Relaxed structures from a DFT study of Ga on Si's site at the coherent twin boundary on (111) in Si (Fd-3m)

They can include metastable forms, forms that only their symmetry keeps from distorting, and reference structures, such as a clean host or a free molecule. Many lattices were held, and may come from another functional. Learned potentials proposed many of the starting structures, and made any amorphous part.

A periodic cell with the fault and a point defect at one site (1 Ga and 287 Si atoms, charge -1), relaxed in r2SCAN:
288
Lattice="11.54 -6.6626 0 0 13.3252 0 0 0 37.7229" pbc="T T T"
Si 5.769 -3.326 2.346
Si 9.621 -3.333 2.346
Si 0.001 0.002 2.347
Si 3.846 0.011 2.329
Si 7.691 0.002 2.347
Si 1.931 3.327 2.328
Si 5.761 3.327 2.328
Si 9.612 3.329 2.346
Si 0.004 6.66 2.346
Si 3.846 6.661 2.347
Si 7.689 6.66 2.346
Si 1.923 10 2.346
Si 7.693 -4.441 3.127
Si 1.928 -1.104 3.132
Si 5.764 -1.105 3.132
Si 9.616 -1.11 3.128
Si 0.007 2.223 3.132
Si 3.846 2.222 3.102
Si 7.686 2.224 3.131
Si 1.925 5.546 3.132
Si 5.768 5.546 3.132
Si 9.616 5.552 3.128
Si 0 8.884 3.127
Si 3.846 8.885 3.128
Si 11.534 -4.456 5.492
Si 7.693 -4.441 5.485
Si 5.786 -1.107 5.492
Si 9.623 -1.113 5.486
Ga 3.847 2.222 5.481
Si 7.699 2.207 5.492
Si 9.61 5.549 5.485
Si 1.933 5.566 5.492
Si 5.76 5.566 5.492
Si -0.001 8.884 5.485
Si 3.846 8.892 5.486
Si 1.907 12.218 5.492
Si 3.847 -2.21 6.26
Si 7.7 -2.227 6.26
Si 1.907 1.101 6.269
Si 5.787 1.102 6.269
Si 9.626 1.109 6.26
Si 0.009 4.437 6.259
Si 7.684 4.437 6.259
Si 11.533 4.435 6.26
Si 3.847 4.462 6.269
Si 1.92 7.784 6.26
Si 5.774 7.784 6.26
Si 9.607 7.772 6.26
Si 3.847 -2.216 8.615
Si 7.696 -2.22 8.617
Si 1.908 1.102 8.612
Si 5.785 1.102 8.612
Si 9.618 1.107 8.617
Si 0.003 4.44 8.615
Si 7.69 4.44 8.615
Si 11.537 4.443 8.617
Si 3.847 4.46 8.612
Si 1.925 7.776 8.617
Si 5.768 7.776 8.617
Si 9.616 7.77 8.617
Si 5.771 -3.328 9.402
Si 9.618 -3.333 9.402
Si 3.847 0.008 9.396
Si 7.697 -0.002 9.417
Si 1.93 3.329 9.395
Si 5.764 3.329 9.396
Si 9.615 3.33 9.402
Si 0.003 6.662 9.402
Si 3.847 6.668 9.417
Si 7.691 6.663 9.402
Si 11.536 6.661 9.417
Si 1.923 9.997 9.402
Si 5.771 -3.329 11.778
Si 9.618 -3.333 11.777
Si 3.847 0.001 11.771
Si 7.7 -0.003 11.787
Si 1.924 3.331 11.771
Si 5.77 3.331 11.771
Si 9.616 3.33 11.778
Si 0.002 6.662 11.778
Si 3.847 6.67 11.786
Si 7.692 6.662 11.778
Si 11.534 6.659 11.786
Si 1.923 9.996 11.778
Si 3.847 -2.218 12.565
Si 7.696 -2.224 12.57
Si 1.923 1.11 12.563
Si 5.771 1.11 12.563
Si 9.62 1.11 12.57
Si 0.002 4.44 12.565
Si 3.847 4.443 12.563
Si 7.692 4.441 12.565
Si 11.538 4.439 12.57
Si 1.922 7.776 12.57
Si 5.771 7.776 12.57
Si 9.613 7.772 12.57
Si 9.615 -5.552 14.922
Si 3.847 -2.221 14.918
Si 7.694 -2.223 14.922
Si 1.924 1.11 14.917
Si 5.77 1.11 14.917
Si 9.619 1.11 14.922
Si 0.001 4.441 14.918
Si 3.847 4.441 14.917
Si 7.693 4.441 14.918
Si 1.923 7.774 14.922
Si 5.772 7.774 14.922
Si 0 11.102 14.922
Si 7.694 -4.442 15.71
Si 1.924 -1.111 15.704
Si 5.77 -1.11 15.704
Si 9.618 -1.112 15.705
Si 0.001 2.22 15.704
Si 3.847 2.22 15.704
Si 7.693 2.22 15.704
Si 1.924 5.551 15.704
Si 5.77 5.551 15.704
Si 9.616 5.551 15.705
Si 0 8.883 15.71
Si 3.847 8.884 15.705
Si 7.694 -4.443 18.063
Si 1.924 -1.111 18.059
Si 5.77 -1.111 18.059
Si 9.617 -1.112 18.06
Si 0.001 2.22 18.059
Si 3.847 2.22 18.059
Si 7.694 2.22 18.059
Si 1.924 5.551 18.059
Si 5.77 5.551 18.059
Si 9.617 5.551 18.06
Si 0.001 8.883 18.063
Si 3.847 8.883 18.06
Si 5.77 -3.332 18.846
Si 9.618 -3.332 18.846
Si 0 -0.001 18.845
Si 3.847 -0.001 18.845
Si 7.694 -0.001 18.845
Si 1.924 3.33 18.845
Si 5.77 3.33 18.845
Si 9.616 3.33 18.846
Si 0.001 6.661 18.846
Si 3.847 6.662 18.845
Si 7.693 6.661 18.846
Si 1.924 9.994 18.846
Si 5.77 -3.332 21.201
Si 9.617 -3.332 21.201
Si 0 -0.001 21.2
Si 3.847 -0.001 21.2
Si 7.694 -0.001 21.2
Si 1.924 3.33 21.2
Si 5.77 3.33 21.2
Si 9.617 3.33 21.201
Si 0 6.661 21.201
Si 3.847 6.661 21.2
Si 7.694 6.661 21.201
Si 1.924 9.993 21.201
Si 9.617 -5.553 21.986
Si 3.847 -2.222 21.987
Si 7.694 -2.222 21.986
Si 1.924 1.109 21.986
Si 5.77 1.109 21.986
Si 9.617 1.109 21.986
Si 0 4.44 21.987
Si 3.847 4.441 21.986
Si 7.693 4.44 21.987
Si 1.924 7.772 21.986
Si 5.77 7.772 21.986
Si 0 11.103 21.986
Si 9.617 -5.553 24.341
Si 3.847 -2.222 24.341
Si 7.693 -2.222 24.341
Si 1.923 1.109 24.341
Si 5.77 1.109 24.341
Si 9.617 1.109 24.341
Si 0 4.441 24.341
Si 3.847 4.441 24.341
Si 7.693 4.441 24.341
Si 1.923 7.772 24.341
Si 5.77 7.772 24.341
Si 0 11.103 24.341
Si 1.923 -1.112 25.126
Si 5.77 -1.112 25.126
Si 9.617 -1.112 25.126
Si 0 2.22 25.126
Si 3.847 2.22 25.126
Si 7.693 2.22 25.126
Si 1.923 5.551 25.126
Si 5.77 5.551 25.126
Si 9.617 5.551 25.126
Si 0 8.882 25.126
Si 3.847 8.882 25.126
Si 7.693 8.882 25.126
Si 7.693 -4.443 27.479
Si 1.923 -1.112 27.479
Si 5.77 -1.112 27.479
Si 9.616 -1.112 27.479
Si 0 2.22 27.479
Si 3.846 2.22 27.479
Si 7.693 2.22 27.479
Si 1.923 5.551 27.479
Si 5.77 5.551 27.479
Si 9.617 5.551 27.479
Si 0 8.882 27.479
Si 3.846 8.882 27.479
Si 9.616 -3.333 28.268
Si 0 -0.001 28.267
Si 3.846 -0.001 28.268
Si 7.692 -0.001 28.267
Si 1.923 3.33 28.269
Si 5.77 3.33 28.268
Si 9.616 3.33 28.268
Si 0 6.662 28.268
Si 3.846 6.661 28.267
Si 7.693 6.661 28.268
Si 1.923 9.992 28.268
Si 5.77 9.992 28.268
Si 9.616 -3.332 30.642
Si 0.001 0 30.64
Si 3.846 -0.001 30.642
Si 7.691 0 30.64
Si 11.539 -0.001 30.642
Si 1.923 3.33 30.643
Si 5.769 3.33 30.642
Si 9.616 3.331 30.642
Si 3.846 6.66 30.64
Si 7.693 6.662 30.642
Si 1.923 9.992 30.642
Si 5.769 9.992 30.642
Si 7.693 -4.443 31.432
Si 5.77 -1.112 31.431
Si 9.614 -1.11 31.429
Si -0.001 2.22 31.431
Si 3.846 2.22 31.432
Si 7.693 2.22 31.431
Si 1.923 5.552 31.431
Si 5.77 5.551 31.431
Si 9.618 5.552 31.429
Si -0.001 8.883 31.432
Si 3.846 8.88 31.429
Si 1.923 12.213 31.431
Si 7.693 -4.442 33.785
Si 1.923 -1.111 33.784
Si 5.769 -1.111 33.784
Si 9.612 -1.109 33.781
Si -0.001 2.221 33.784
Si 3.846 2.22 33.786
Si 7.692 2.221 33.784
Si 1.922 5.552 33.784
Si 5.77 5.552 33.784
Si 9.619 5.554 33.781
Si -0.001 8.883 33.786
Si 3.846 8.879 33.781
Si 9.617 -5.552 34.571
Si 7.692 -2.221 34.571
Si 11.535 -2.219 34.563
Si 1.922 1.109 34.57
Si 5.77 1.109 34.571
Si 9.615 1.111 34.571
Si 3.846 4.442 34.57
Si 7.697 4.444 34.563
Si 1.922 7.772 34.571
Si 5.77 7.772 34.571
Si 0 11.104 34.571
Si 3.846 11.098 34.563
Si 9.617 -5.551 36.927
Si 7.691 -2.22 36.927
Si 11.534 -2.218 36.915
Si 1.924 1.112 36.925
Si 5.768 1.112 36.926
Si 9.615 1.111 36.927
Si 3.846 4.441 36.925
Si 7.698 4.445 36.915
Si 1.922 7.772 36.927
Si 5.769 7.772 36.927
Si 0 11.105 36.927
Si 3.846 11.099 36.916
Si 9.616 -3.33 37.711
Si 0.001 0.001 37.713
Si 3.846 -0.011 37.703
Si 7.691 0.001 37.713
Si 11.538 0 37.712
Si 1.913 3.338 37.702
Si 5.779 3.338 37.702
Si 9.616 3.333 37.711
Si 3.846 6.661 37.713
Si 7.694 6.662 37.711
Si 1.924 9.993 37.711
Si 5.768 9.993 37.711

A periodic cell with the fault and a point defect at one site (1 Ga and 287 Si atoms, charge -1), relaxed in r2SCAN:
288
Lattice="11.54 -6.6626 0 0 13.3252 0 0 0 37.7229" pbc="T T T"
Si 9.606 -3.331 2.345
Si 0.008 0.004 2.347
Si 3.845 -0.021 2.334
Si 7.685 0.004 2.347
Si 11.534 0.008 2.345
Si 1.905 3.34 2.334
Si 5.787 3.341 2.334
Si 9.626 3.332 2.345
Si 3.846 6.653 2.346
Si 7.698 6.67 2.345
Si 1.919 9.984 2.345
Si 5.774 9.984 2.345
Si 7.693 -4.442 3.121
Si 11.533 -4.427 3.113
Si 5.759 -1.123 3.112
Si 9.611 -1.108 3.119
Ga 3.846 2.221 3.121
Si 7.698 2.236 3.113
Si 1.907 5.549 3.113
Si 5.785 5.549 3.113
Si 9.621 5.555 3.12
Si -0.001 8.883 3.121
Si 3.846 8.877 3.119
Si 1.933 12.201 3.112
Si 7.694 -4.443 5.479
Si 1.925 -1.104 5.473
Si 5.768 -1.104 5.473
Si 9.617 -1.111 5.477
Si 0.008 2.218 5.473
Si 3.846 2.219 5.5
Si 7.684 2.218 5.473
Si 1.929 5.546 5.473
Si 5.763 5.546 5.473
Si 9.616 5.551 5.478
Si -0.001 8.882 5.479
Si 3.847 8.882 5.477
Si 9.622 -5.551 6.259
Si 3.846 -2.219 6.258
Si 7.689 -2.218 6.259
Si 1.932 1.115 6.276
Si 5.76 1.115 6.275
Si 9.611 1.112 6.258
Si 0.002 4.44 6.258
Si 3.846 4.43 6.276
Si 7.69 4.44 6.258
Si 1.924 7.767 6.258
Si 5.77 7.767 6.258
Si 0.004 11.106 6.259
Si 3.846 -2.221 8.613
Si 7.694 -2.221 8.614
Si 1.913 1.103 8.623
Si 5.779 1.103 8.623
Si 9.616 1.108 8.614
Si 0.001 4.44 8.613
Si 7.692 4.44 8.613
Si 3.846 4.452 8.623
Si 1.924 7.772 8.614
Si 5.769 7.772 8.614
Si 9.617 7.771 8.614
Si -0.001 11.104 8.614
Si 5.771 -3.332 9.402
Si 9.617 -3.333 9.402
Si 3.846 0 9.403
Si 7.698 -0.004 9.414
Si 1.925 3.329 9.403
Si 5.768 3.329 9.403
Si 9.616 3.329 9.402
Si 0 6.662 9.402
Si 3.847 6.667 9.413
Si 7.693 6.662 9.402
Si 11.535 6.658 9.414
Si 1.923 9.993 9.402
Si 5.771 -3.332 11.777
Si 9.617 -3.333 11.777
Si 3.847 -0.002 11.777
Si 7.698 -0.003 11.784
Si 1.923 3.331 11.777
Si 5.772 3.331 11.777
Si 9.617 3.33 11.777
Si 0.001 6.662 11.777
Si 3.847 6.666 11.784
Si 7.694 6.662 11.777
Si 11.537 6.659 11.784
Si 1.924 9.993 11.777
Si 3.847 -2.222 12.567
Si 7.694 -2.224 12.569
Si 1.923 1.109 12.566
Si 5.771 1.109 12.566
Si 9.619 1.11 12.569
Si 0 4.441 12.567
Si 3.847 4.441 12.566
Si 7.694 4.441 12.567
Si 1.923 7.773 12.569
Si 5.772 7.773 12.569
Si 9.615 7.772 12.569
Si 0 11.101 12.569
Si 9.617 -5.552 14.922
Si 3.848 -2.222 14.92
Si 7.694 -2.223 14.922
Si 1.924 1.11 14.919
Si 5.771 1.11 14.919
Si 9.619 1.11 14.922
Si 0.001 4.441 14.92
Si 3.848 4.441 14.919
Si 7.695 4.441 14.92
Si 1.923 7.773 14.922
Si 5.772 7.773 14.922
Si 0.001 11.102 14.922
Si 7.694 -4.443 15.709
Si 1.924 -1.111 15.705
Si 5.771 -1.111 15.705
Si 9.617 -1.111 15.706
Si 0.001 2.22 15.705
Si 3.848 2.22 15.705
Si 7.694 2.22 15.705
Si 1.924 5.551 15.705
Si 5.771 5.551 15.705
Si 9.618 5.551 15.706
Si 0.001 8.883 15.709
Si 3.848 8.882 15.706
Si 7.694 -4.442 18.063
Si 1.924 -1.111 18.06
Si 5.771 -1.111 18.06
Si 9.618 -1.111 18.061
Si 0.001 2.22 18.06
Si 3.848 2.22 18.06
Si 7.694 2.22 18.06
Si 1.924 5.552 18.06
Si 5.771 5.552 18.06
Si 9.618 5.552 18.061
Si 0.001 8.883 18.063
Si 3.848 8.883 18.061
Si 5.771 -3.332 18.847
Si 9.618 -3.332 18.847
Si 0.001 -0.001 18.846
Si 3.847 -0.001 18.846
Si 7.694 -0.001 18.846
Si 1.924 3.331 18.846
Si 5.771 3.331 18.846
Si 9.617 3.331 18.847
Si 0.001 6.662 18.847
Si 3.847 6.662 18.846
Si 7.694 6.662 18.847
Si 1.924 9.993 18.847
Si 5.77 -3.331 21.202
Si 9.617 -3.331 21.202
Si 0.001 0 21.201
Si 3.847 0 21.201
Si 7.694 0 21.201
Si 1.924 3.331 21.201
Si 5.77 3.331 21.201
Si 9.617 3.331 21.202
Si 0.001 6.662 21.202
Si 3.847 6.663 21.201
Si 7.694 6.662 21.202
Si 1.924 9.994 21.202
Si 9.617 -5.552 21.987
Si 3.847 -2.221 21.987
Si 7.694 -2.221 21.988
Si 1.924 1.11 21.987
Si 5.77 1.11 21.987
Si 9.617 1.11 21.987
Si 0.001 4.441 21.987
Si 3.847 4.441 21.987
Si 7.694 4.441 21.987
Si 1.924 7.773 21.987
Si 5.77 7.773 21.987
Si 0 11.104 21.987
Si 9.617 -5.552 24.342
Si 3.847 -2.22 24.342
Si 7.693 -2.22 24.342
Si 1.923 1.111 24.342
Si 5.77 1.111 24.342
Si 9.617 1.111 24.342
Si 0 4.442 24.342
Si 3.847 4.442 24.342
Si 7.693 4.442 24.342
Si 1.924 7.773 24.342
Si 5.77 7.773 24.342
Si 0 11.105 24.342
Si 7.693 -4.441 25.127
Si 1.923 -1.11 25.127
Si 5.77 -1.11 25.127
Si 9.617 -1.11 25.128
Si 0 2.221 25.127
Si 3.847 2.221 25.127
Si 7.693 2.221 25.127
Si 1.923 5.552 25.127
Si 5.77 5.552 25.127
Si 9.616 5.552 25.127
Si 0 8.884 25.127
Si 3.847 8.884 25.128
Si 7.693 -4.441 27.48
Si 1.924 -1.109 27.479
Si 5.769 -1.109 27.48
Si 9.617 -1.11 27.48
Si 0 2.222 27.48
Si 3.846 2.222 27.48
Si 7.693 2.222 27.479
Si 1.923 5.553 27.48
Si 5.77 5.553 27.479
Si 9.616 5.553 27.48
Si 0 8.884 27.48
Si 3.847 8.885 27.48
Si 5.77 -3.33 28.269
Si 9.616 -3.331 28.269
Si 0 0.001 28.267
Si 3.846 0.001 28.27
Si 7.692 0.001 28.267
Si 1.923 3.332 28.27
Si 5.769 3.332 28.27
Si 9.616 3.332 28.269
Si 0 6.664 28.269
Si 3.846 6.663 28.267
Si 7.693 6.664 28.269
Si 1.923 9.995 28.269
Si 5.769 -3.33 30.643
Si 9.616 -3.33 30.643
Si 0.001 0.002 30.639
Si 3.846 0.002 30.644
Si 7.691 0.002 30.639
Si 1.923 3.332 30.644
Si 5.769 3.332 30.644
Si 9.616 3.332 30.643
Si 0 6.664 30.643
Si 3.846 6.662 30.639
Si 7.692 6.664 30.643
Si 1.922 9.995 30.643
Si 7.693 -4.44 31.432
Si 1.923 -1.108 31.432
Si 5.77 -1.108 31.432
Si 9.613 -1.108 31.428
Si 0 2.222 31.432
Si 3.846 2.222 31.435
Si 7.692 2.222 31.432
Si 1.924 5.553 31.432
Si 5.769 5.553 31.432
Si 9.619 5.555 31.427
Si -0.001 8.885 31.432
Si 3.846 8.882 31.428
Si 7.692 -4.441 33.786
Si 1.923 -1.108 33.785
Si 5.768 -1.108 33.786
Si 9.612 -1.107 33.779
Si 0 2.221 33.786
Si 3.846 2.222 33.789
Si 7.692 2.222 33.785
Si 1.923 5.552 33.786
Si 5.769 5.552 33.786
Si 9.62 5.555 33.779
Si -0.001 8.884 33.786
Si 3.846 8.88 33.779
Si 9.617 -5.551 34.57
Si 7.691 -2.219 34.57
Si 11.533 -2.217 34.561
Si 1.923 1.112 34.577
Si 5.769 1.112 34.577
Si 9.615 1.112 34.57
Si 3.846 4.442 34.577
Si 7.699 4.446 34.561
Si 1.923 7.772 34.57
Si 5.769 7.773 34.57
Si 0 11.106 34.57
Si 3.846 11.098 34.561
Si 9.617 -5.552 36.927
Si 7.692 -2.22 36.927
Si 11.536 -2.219 36.911
Si 1.928 1.113 36.934
Si 5.763 1.114 36.934
Si 9.615 1.111 36.927
Si 3.846 4.435 36.934
Si 7.696 4.444 36.911
Si 1.923 7.772 36.927
Si 5.769 7.772 36.927
Si 0 11.105 36.927
Si 3.846 11.101 36.911
Si 9.616 -3.329 37.709
Si 0.002 0.002 37.712
Si 3.846 -0.018 37.714
Si 7.69 0.002 37.712
Si 11.538 -0.001 37.709
Si 1.907 3.34 37.713
Si 5.785 3.34 37.714
Si 9.616 3.334 37.709
Si 3.846 6.659 37.712
Si 7.694 6.661 37.709
Si 1.925 9.993 37.709
Si 5.767 9.993 37.709

A periodic cell with the fault and a point defect at one site (1 Ga and 287 Si atoms, charge -1), relaxed in r2SCAN:
288
Lattice="11.54 -6.6626 0 0 13.3252 0 0 0 37.7229" pbc="T T T"
Si 5.77 -3.332 2.337
Si 9.622 -3.338 2.333
Si 3.839 -0.003 2.333
Si 7.693 -0.001 2.339
Si 1.918 3.325 2.333
Si 5.77 3.331 2.337
Si 9.619 3.338 2.333
Si 0 6.662 2.337
Si 3.847 6.662 2.339
Si 7.701 6.66 2.333
Si 1.921 10.001 2.333
Si 0 -0.001 2.362
Si 7.696 -4.443 3.118
Si 1.915 -1.106 3.137
Si 5.765 -1.108 3.119
Si 9.617 -1.116 3.119
Si 0 2.21 3.136
Si 3.845 2.219 3.118
Si 7.698 2.223 3.119
Si 1.923 5.546 3.119
Si 5.775 5.554 3.119
Si 9.626 5.557 3.136
Si 0 8.885 3.118
Si 3.842 8.886 3.119
Si 7.695 -4.443 5.475
Si 1.933 -1.116 5.485
Si 5.77 -1.112 5.476
Si 9.618 -1.111 5.476
Si 0 2.232 5.485
Si 3.846 2.22 5.475
Si 7.693 2.221 5.476
Si 9.607 5.546 5.485
Si 1.922 5.552 5.476
Si 5.77 5.551 5.476
Si 0 8.885 5.475
Si 3.848 8.884 5.476
Si 9.618 -5.553 6.262
Si 3.852 -2.224 6.272
Si 7.694 -2.222 6.26
Si 1.922 1.109 6.262
Si 5.77 1.11 6.26
Si 9.617 1.111 6.26
Si 0 4.447 6.272
Si 3.846 4.441 6.26
Si 7.689 4.439 6.272
Si 1.924 7.774 6.26
Si 5.771 7.772 6.26
Si 0 11.106 6.262
Si 9.616 -5.552 8.615
Si 3.851 -2.224 8.622
Si 7.694 -2.221 8.615
Si 1.924 1.111 8.615
Si 5.77 1.11 8.615
Si 9.616 1.111 8.615
Si 0 4.447 8.622
Si 3.846 4.441 8.615
Si 7.689 4.439 8.622
Si 1.923 7.774 8.615
Si 5.77 7.772 8.615
Si 0 11.103 8.615
Si 5.773 -3.333 9.408
Si 9.617 -3.331 9.405
Si 0 0 9.403
Si 3.847 0 9.405
Si 7.693 0 9.404
Si 1.923 3.332 9.405
Si 5.767 3.329 9.408
Si 9.616 3.331 9.405
Si 0 6.666 9.408
Si 3.847 6.663 9.404
Si 7.693 6.662 9.405
Si 1.924 9.994 9.405
Si 5.772 -3.332 11.781
Si 9.617 -3.331 11.779
Si 0 0 11.778
Si 3.847 0 11.779
Si 7.694 0 11.778
Si 1.924 3.332 11.779
Si 5.769 3.331 11.781
Si 9.617 3.332 11.779
Si 0 6.665 11.781
Si 3.847 6.663 11.778
Si 7.693 6.663 11.779
Si 1.924 9.994 11.779
Si 9.617 -5.552 12.568
Si 3.847 -2.221 12.568
Si 7.694 -2.22 12.569
Si 1.923 1.111 12.568
Si 5.77 1.11 12.569
Si 9.616 1.111 12.569
Si 0 4.443 12.568
Si 3.846 4.442 12.569
Si 7.693 4.442 12.568
Si 1.924 7.774 12.569
Si 5.77 7.773 12.569
Si 0 11.105 12.568
Si 9.617 -5.551 14.921
Si 3.847 -2.22 14.921
Si 7.694 -2.22 14.921
Si 1.924 1.111 14.921
Si 5.771 1.111 14.922
Si 9.617 1.111 14.922
Si 0 4.443 14.921
Si 3.847 4.443 14.922
Si 7.694 4.443 14.921
Si 1.924 7.774 14.922
Si 5.77 7.774 14.922
Si 0 11.105 14.921
Si 7.694 -4.441 15.706
Si 1.924 -1.11 15.706
Si 5.77 -1.11 15.707
Si 9.617 -1.11 15.707
Si 0 2.222 15.706
Si 3.847 2.222 15.706
Si 7.693 2.222 15.707
Si 1.923 5.553 15.707
Si 5.77 5.553 15.707
Si 9.617 5.553 15.706
Si 0 8.884 15.706
Si 3.847 8.884 15.707
Si 7.694 -4.441 18.061
Si 1.924 -1.109 18.061
Si 5.77 -1.109 18.061
Si 9.617 -1.109 18.061
Si 0 2.222 18.061
Si 3.847 2.222 18.061
Si 7.694 2.222 18.061
Si 1.924 5.553 18.061
Si 5.771 5.553 18.061
Si 9.617 5.553 18.061
Si 0 8.885 18.061
Si 3.847 8.885 18.061
Si 5.77 -3.33 18.847
Si 9.617 -3.33 18.847
Si 0 0.001 18.847
Si 3.847 0.001 18.847
Si 7.694 0.001 18.847
Si 1.924 3.332 18.847
Si 5.77 3.332 18.847
Si 9.617 3.332 18.847
Si 0 6.664 18.847
Si 3.847 6.664 18.847
Si 7.694 6.664 18.847
Si 1.924 9.995 18.847
Si 5.77 -3.33 21.202
Si 9.617 -3.33 21.202
Si 0 0.001 21.202
Si 3.847 0.001 21.202
Si 7.694 0.001 21.202
Si 1.924 3.332 21.202
Si 5.771 3.333 21.202
Si 9.617 3.333 21.202
Si 0 6.664 21.202
Si 3.847 6.664 21.202
Si 7.694 6.664 21.202
Si 1.924 9.995 21.202
Si 9.617 -5.551 21.988
Si 3.847 -2.22 21.988
Si 7.693 -2.22 21.988
Si 1.924 1.111 21.988
Si 5.77 1.112 21.988
Si 9.617 1.111 21.988
Si 0 4.443 21.988
Si 3.847 4.443 21.988
Si 7.694 4.443 21.988
Si 1.923 7.774 21.988
Si 5.77 7.774 21.988
Si 0 11.105 21.988
Si 9.617 -5.551 24.343
Si 3.847 -2.22 24.343
Si 7.693 -2.22 24.342
Si 1.924 1.112 24.343
Si 5.77 1.112 24.342
Si 9.617 1.111 24.342
Si 0 4.442 24.343
Si 3.848 4.442 24.342
Si 7.694 4.443 24.343
Si 1.923 7.774 24.342
Si 5.77 7.775 24.342
Si 0 11.105 24.343
Si 7.693 -4.441 25.128
Si 1.923 -1.109 25.129
Si 5.77 -1.109 25.127
Si 9.616 -1.11 25.127
Si 0 2.221 25.128
Si 3.847 2.222 25.128
Si 7.694 2.221 25.127
Si 1.924 5.553 25.127
Si 5.77 5.554 25.127
Si 9.617 5.553 25.129
Si 0 8.884 25.128
Si 3.846 8.884 25.127
Si 7.693 -4.441 27.481
Si 1.923 -1.109 27.481
Si 5.77 -1.108 27.479
Si 9.616 -1.111 27.479
Si 0.001 2.221 27.481
Si 3.848 2.222 27.481
Si 7.695 2.221 27.479
Si 1.925 5.552 27.479
Si 5.771 5.554 27.479
Si 9.618 5.553 27.481
Si 0.001 8.883 27.481
Si 3.846 8.884 27.479
Si 5.768 -3.329 28.266
Si 9.617 -3.331 28.27
Si 0 0.001 28.273
Si 3.847 0.001 28.27
Si 7.694 0.001 28.27
Si 1.923 3.332 28.27
Si 5.773 3.333 28.266
Si 9.617 3.332 28.27
Si 0 6.66 28.266
Si 3.847 6.663 28.27
Si 7.694 6.663 28.27
Si 1.924 9.995 28.27
Si 5.765 -3.328 30.638
Si 9.617 -3.333 30.644
Si 0 0 30.647
Si 3.845 0.001 30.644
Si 7.694 0 30.644
Si 1.924 3.33 30.644
Si 5.775 3.334 30.638
Si 9.618 3.332 30.644
Si 0 6.657 30.638
Si 3.847 6.663 30.644
Si 7.695 6.664 30.644
Si 1.922 9.995 30.644
Si 7.687 -4.437 31.424
Si 1.923 -1.11 31.439
Si 5.769 -1.109 31.432
Si 9.617 -1.112 31.432
Si 0 2.221 31.439
Si 3.854 2.225 31.424
Si 7.695 2.222 31.432
Si 1.924 5.551 31.432
Si 5.772 5.554 31.432
Si 9.617 5.553 31.439
Si 0 8.875 31.424
Si 3.845 8.884 31.432
Si 7.69 -4.44 33.773
Si 1.918 -1.108 33.794
Si 5.768 -1.11 33.787
Si 9.617 -1.113 33.787
Si 0 2.213 33.794
Si 3.85 2.222 33.773
Si 7.695 2.221 33.787
Si 1.924 5.549 33.787
Si 5.772 5.553 33.787
Si 9.623 5.555 33.794
Si 0 8.879 33.773
Si 3.845 8.884 33.787
Si 9.602 -5.544 34.573
Si 3.844 -2.219 34.571
Si 7.691 -2.222 34.569
Si 1.939 1.119 34.573
Si 5.771 1.113 34.569
Si 9.619 1.108 34.569
Si 0 4.437 34.571
Si 3.85 4.441 34.569
Si 7.697 4.443 34.571
Si 1.922 7.771 34.569
Si 5.77 7.775 34.569
Si 0 11.086 34.573
Si 9.6 -5.543 36.917
Si 3.838 -2.217 36.929
Si 7.687 -2.214 36.927
Si 1.941 1.119 36.917
Si 5.78 1.111 36.927
Si 9.613 1.1 36.927
Si 0 4.431 36.929
Si 3.853 4.449 36.927
Si 7.702 4.446 36.929
Si 1.927 7.763 36.927
Si 5.76 7.774 36.927
Si 0 11.084 36.917
Si 5.764 -3.329 37.702
Si 9.601 -3.335 37.695
Ga 0 -0.001 37.705
Si 3.853 0.015 37.695
Si 7.694 -0.001 37.703
Si 1.94 3.328 37.695
Si 5.776 3.334 37.702
Si 9.627 3.318 37.695
Si 0 6.655 37.702
Si 3.847 6.662 37.703
Si 7.688 6.677 37.695
Si 1.913 9.981 37.695
